Relaxed crystal structures

CTeO5 (P4/nmm), relaxed in r2SCAN+rVV10:
{"group": "P4/nmm", "origin": 2, "cell": {"a": 3.662, "c": 14.714}, "sites": [["C", "2c", 0.25, 0.25, 0.0571], ["Te", "2c", 0.25, 0.25, 0.6489], ["O", "2c", 0.25, 0.25, 0.1354], ["O", "2c", 0.25, 0.25, 0.7684], ["O", "2c", 0.25, 0.25, 0.9776], ["O", "4f", 0.75, 0.25, 0.3979]]}

CTeO5 (C2/m), relaxed in r2SCAN+rVV10:
{"group": "C2/m", "cell": {"a": 7.344, "b": 6.936, "c": 7.147, "beta": 74.21}, "sites": [["Te", "4e", 0.25, 0.25, 0], ["O", "4i", 0.3383, 0.5, 0.8967], ["O", "4g", 0.5, 0.1833, 0], ["O", "8j", 0.1983, 0.3318, 0.2687], ["C", "4i", 0.1976, 0.5, 0.3618], ["O", "4i", 0.1898, 0.5, 0.5308]]}

CTeO5 (C2/c), relaxed in r2SCAN+rVV10:
{"group": "C2/c", "cell": {"a": 6.454, "b": 7.317, "c": 6.86, "beta": 118.78}, "sites": [["Te", "4b", 0, 0.5, 0], ["C", "4e", 0, 0.1667, 0.25], ["O", "8f", 0.1716, 0.0549, 0.4112], ["O", "8f", 0.1064, 0.2693, 0.1527], ["O", "4e", 0, 0.6138, 0.25]]}

CTeO5 (P21/c), relaxed in r2SCAN+rVV10:
{"group": "P2_1/a", "cell": {"a": 5.155, "b": 8.943, "c": 9.016, "beta": 92.26}, "sites": [["Te", "4e", -0.0046, 0.3335, -0.0024], ["O", "4e", 0.386, 0.0006, 0.1199], ["O", "4e", 0.814, 0.1901, 0.1179], ["O", "4e", 0.8244, 0.8115, 0.1224], ["C", "4e", 0.2599, 0.1251, 0.4941], ["O", "4e", 0.4228, 0.1314, 0.5867], ["O", "4e", 0.098, 0.1188, 0.4011]]}

CTeO5 (P-1), relaxed in r2SCAN+rVV10:
{"group": "P-1", "cell": {"a": 4.888, "b": 5.191, "c": 34.173, "alpha": 93.16, "beta": 87.11, "gamma": 90.5}, "sites": [["Te", "1a", 0, 0, 0], ["Te", "1e", 0.5, 0.5, 0], ["Te", "2i", 0.9634, 0.0934, 0.1045], ["Te", "2i", 0.4637, 0.5937, 0.1045], ["Te", "2i", 0.9245, 0.1938, 0.2087], ["Te", "2i", 0.4198, 0.6857, 0.2086], ["O", "2i", 0.1835, 0.3082, 0.985], ["O", "2i", 0.6739, 0.1924, 0.0147], ["O", "2i", 0.1231, 0.048, 0.0522], ["O", "2i", 0.3405, 0.5458, 0.0523], ["O", "2i", 0.6484, 0.9006, 0.0892], ["O", "2i", 0.7907, 0.4023, 0.0901], ["O", "2i", 0.2825, 0.2831, 0.1189], ["O", "2i", 0.1386, 0.7867, 0.1192], ["O", "2i", 0.5881, 0.6447, 0.1568], ["O", "2i", 0.7998, 0.1345, 0.1567], ["O", "2i", 0.1093, 0.494, 0.1899], ["O", "2i", 0.2484, 0.9969, 0.1957], ["O", "2i", 0.7306, 0.8912, 0.2264], ["O", "2i", 0.6043, 0.3888, 0.2244], ["O", "2i", 0.0656, 0.282, 0.2599], ["O", "2i", 0.2437, 0.7009, 0.2613], ["C", "2i", 0.0662, 0.525, 0.2773], ["O", "2i", -0.0648, 0.5862, 0.3064], ["O", "2i", 0.5376, 1.1557, 0.3062], ["C", "2i", 0.4751, 0.9907, 0.3266], ["O", "2i", 0.4109, 0.8246, 0.3465], ["C", "2i", 0.0339, 0.9588, 0.4105], ["O", "2i", 0.1905, 0.8893, 0.432], ["O", "2i", 0.8778, 1.0283, 0.3889], ["C", "2i", 0.5327, 0.4553, 0.4098], ["O", "2i", 0.7022, 0.546, 0.4289], ["O", "2i", 0.3637, 0.3644, 0.3907], ["C", "1g", 0, 0.5, 0.5], ["O", "2i", 0.817, 0.5848, 0.5193], ["C", "1f", 0.5, 0, 0.5], ["O", "2i", 0.3233, -0.0679, 0.521]]}

CTeO5 (P-1), relaxed in r2SCAN+rVV10:
{"group": "P-1", "cell": {"a": 4.885, "b": 5.185, "c": 34.969, "alpha": 91.92, "beta": 88.89, "gamma": 90.61}, "sites": [["Te", "1a", 0, 0, 0], ["Te", "1e", 0.5, 0.5, 0], ["Te", "2i", -0.0141, 0.0792, 0.1019], ["Te", "2i", 0.4862, 0.5795, 0.1019], ["Te", "2i", -0.0309, 0.1647, 0.2035], ["Te", "2i", 0.4649, 0.6571, 0.2035], ["O", "2i", 0.1799, 0.3107, 0.9853], ["O", "2i", 0.6769, 0.19, 0.0143], ["O", "2i", 0.1346, 0.0412, 0.0509], ["O", "2i", 0.3515, 0.5383, 0.051], ["O", "2i", 0.6672, 0.8889, 0.0869], ["O", "2i", 0.8103, 0.3903, 0.0879], ["O", "2i", 0.3083, 0.2666, 0.1161], ["O", "2i", 0.164, 0.7702, 0.1162], ["O", "2i", 0.6219, 0.6237, 0.1529], ["O", "2i", 0.8334, 0.1128, 0.1528], ["O", "2i", 0.1494, 0.4688, 0.1852], ["O", "2i", 0.2905, 0.9704, 0.1909], ["O", "2i", 0.7794, 0.8598, 0.2209], ["O", "2i", 0.6514, 0.3568, 0.2186], ["O", "2i", 0.1205, 0.2496, 0.2534], ["O", "2i", 0.3007, 0.6666, 0.2548], ["C", "2i", 0.1144, 0.494, 0.2691], ["O", "2i", -0.0294, 0.5592, 0.2953], ["C", "2i", 0.5403, 0.911, 0.3223], ["O", "2i", 0.4695, 0.7402, 0.3408], ["O", "2i", 0.6106, 0.0811, 0.3035], ["C", "2i", 0.0349, 0.3955, 0.3716], ["O", "2i", 0.9381, 0.576, 0.3867], ["O", "2i", 0.1305, 0.2134, 0.3566], ["C", "2i", 0.0708, 0.9971, 0.4535], ["O", "2i", 0.2481, 0.9324, 0.4725], ["O", "2i", 0.8933, 0.0626, 0.4346], ["C", "2i", 0.5809, 0.496, 0.4537], ["O", "2i", 0.7483, 0.5642, 0.475], ["O", "2i", 0.4131, 0.4272, 0.4325]]}

CTeO5 (P-1), relaxed in r2SCAN+rVV10:
{"group": "P-1", "cell": {"a": 4.76, "b": 5.197, "c": 7.161, "alpha": 79.49, "beta": 97.29, "gamma": 93.27}, "sites": [["Te", "1a", 0, 0, 0], ["Te", "1e", 0.5, 0.5, 0], ["O", "2i", 0.1799, 0.318, 0.885], ["O", "2i", 0.71, 0.1877, 0.0744], ["O", "2i", 0.2139, -0.0042, 0.2495], ["O", "2i", 0.3634, 0.4274, 0.2493], ["C", "2i", 0.2756, 0.1949, 0.3472], ["O", "2i", 0.262, 0.1688, 0.5142]]}

CTeO5 (C2/c), relaxed in r2SCAN+rVV10:
{"group": "C2/c", "cell": {"a": 8.372, "b": 7.92, "c": 5.353, "beta": 87.11}, "sites": [["Te", "4e", 0, 0.0867, 0.25], ["O", "8f", 0.1305, 0.9345, 0.0442], ["O", "8f", 0.119, 0.2912, 0.1541], ["C", "4e", 0, 0.3944, 0.25], ["O", "4e", 0, 0.5442, 0.25]]}

CTeO5 (P-1), relaxed in r2SCAN+rVV10:
{"group": "P-1", "cell": {"a": 4.907, "b": 5.172, "c": 34.691, "alpha": 92.26, "beta": 88.26, "gamma": 90.51}, "sites": [["Te", "1a", 0, 0, 0], ["Te", "1e", 0.5, 0.5, 0], ["Te", "2i", 0.978, 0.0829, 0.1028], ["Te", "2i", 0.4783, 0.5832, 0.1028], ["Te", "2i", 0.9535, 0.1726, 0.2053], ["Te", "2i", 0.4489, 0.6646, 0.2053], ["O", "2i", 0.1817, 0.3102, 0.9853], ["O", "2i", 0.6762, 0.1904, 0.0144], ["O", "2i", 0.1294, 0.0428, 0.0514], ["O", "2i", 0.3488, 0.5405, 0.0514], ["O", "2i", 0.6611, 0.8921, 0.0878], ["O", "2i", 0.8029, 0.3936, 0.0887], ["O", "2i", 0.2987, 0.2707, 0.117], ["O", "2i", 0.1554, 0.7742, 0.1172], ["O", "2i", 0.6088, 0.6288, 0.1543], ["O", "2i", 0.8227, 0.1186, 0.1541], ["O", "2i", 0.1357, 0.4756, 0.1869], ["O", "2i", 0.2756, 0.9778, 0.1926], ["O", "2i", 0.7624, 0.8676, 0.2227], ["O", "2i", 0.6355, 0.3653, 0.2207], ["O", "2i", 0.1007, 0.2567, 0.2557], ["O", "2i", 0.2812, 0.6753, 0.2572], ["C", "2i", 0.1015, 0.5, 0.2724], ["O", "2i", -0.0302, 0.5613, 0.3005], ["C", "2i", 0.5167, 0.9546, 0.3228], ["O", "2i", 0.4492, 0.7937, 0.3435], ["O", "2i", 0.5812, 0.1155, 0.3019], ["C", "2i", 0.5155, 0.4746, 0.4097], ["O", "2i", 0.4363, 0.6372, 0.4311], ["O", "2i", 0.5938, 0.3111, 0.3884], ["C", "2i", 0.0156, 0.9768, 0.4115], ["O", "2i", 0.092, 0.1426, 0.4321], ["O", "2i", -0.0599, 0.8128, 0.3906], ["C", "1g", 0, 0.5, 0.5], ["O", "2i", 1.0768, 0.3464, 0.5205], ["C", "1f", 0.5, 0, 0.5], ["O", "2i", 0.4149, 0.848, 0.521]]}

CTeO5 (P21/c), relaxed in r2SCAN:
{"group": "P2_1/a", "cell": {"a": 5.172, "b": 8.974, "c": 9.604, "beta": 92.49}, "sites": [["Te", "4e", -0.0018, 0.3335, -0.0012], ["O", "4e", 0.3884, 0.0004, 0.1127], ["O", "4e", 0.8172, 0.1904, 0.1118], ["O", "4e", 0.8213, 0.8102, 0.1141], ["C", "4e", 0.2548, 0.1254, 0.5], ["O", "4e", 0.4123, 0.1259, 0.59], ["O", "4e", 0.0978, 0.1249, 0.4099]]}

CTeO5 (P-1), relaxed in r2SCAN+rVV10:
{"group": "P-1", "cell": {"a": 5.141, "b": 5.149, "c": 26.415, "alpha": 89.54, "beta": 88.41, "gamma": 60.47}, "sites": [["C", "2i", 0.0076, 0.0433, 0.1837], ["C", "2i", 0.1961, 0.1883, 0.9603], ["C", "2i", 0.397, 0.4184, 0.1113], ["Te", "2i", 0.1668, 0.1672, 0.5], ["Te", "2i", 0.1859, 0.502, 0.3223], ["Te", "2i", 0.4798, 0.163, 0.6777], ["O", "2i", 0.0746, 0.0644, 0.9459], ["O", "2i", 0.1202, 0.0872, 0.8225], ["O", "2i", 0.1143, 0.8808, 0.5411], ["O", "2i", 0.142, 0.4541, 0.7185], ["O", "2i", 0.1302, 0.499, 0.4593], ["O", "2i", 0.1524, 0.2058, 0.6369], ["O", "2i", 0.1354, 0.173, 0.1899], ["O", "2i", 0.2221, 0.1701, 0.3629], ["O", "2i", 0.2393, 0.7877, 0.2811], ["O", "2i", 0.2868, 0.3048, 0.0894], ["O", "2i", 0.3176, 0.3121, 0.9745], ["O", "2i", 0.4664, 0.5515, 0.3634], ["O", "2i", 0.4925, 0.4677, 0.8669], ["O", "2i", 0.4944, 0.1247, 0.5407], ["O", "2i", 0.4843, 0.1691, 0.2818]]}
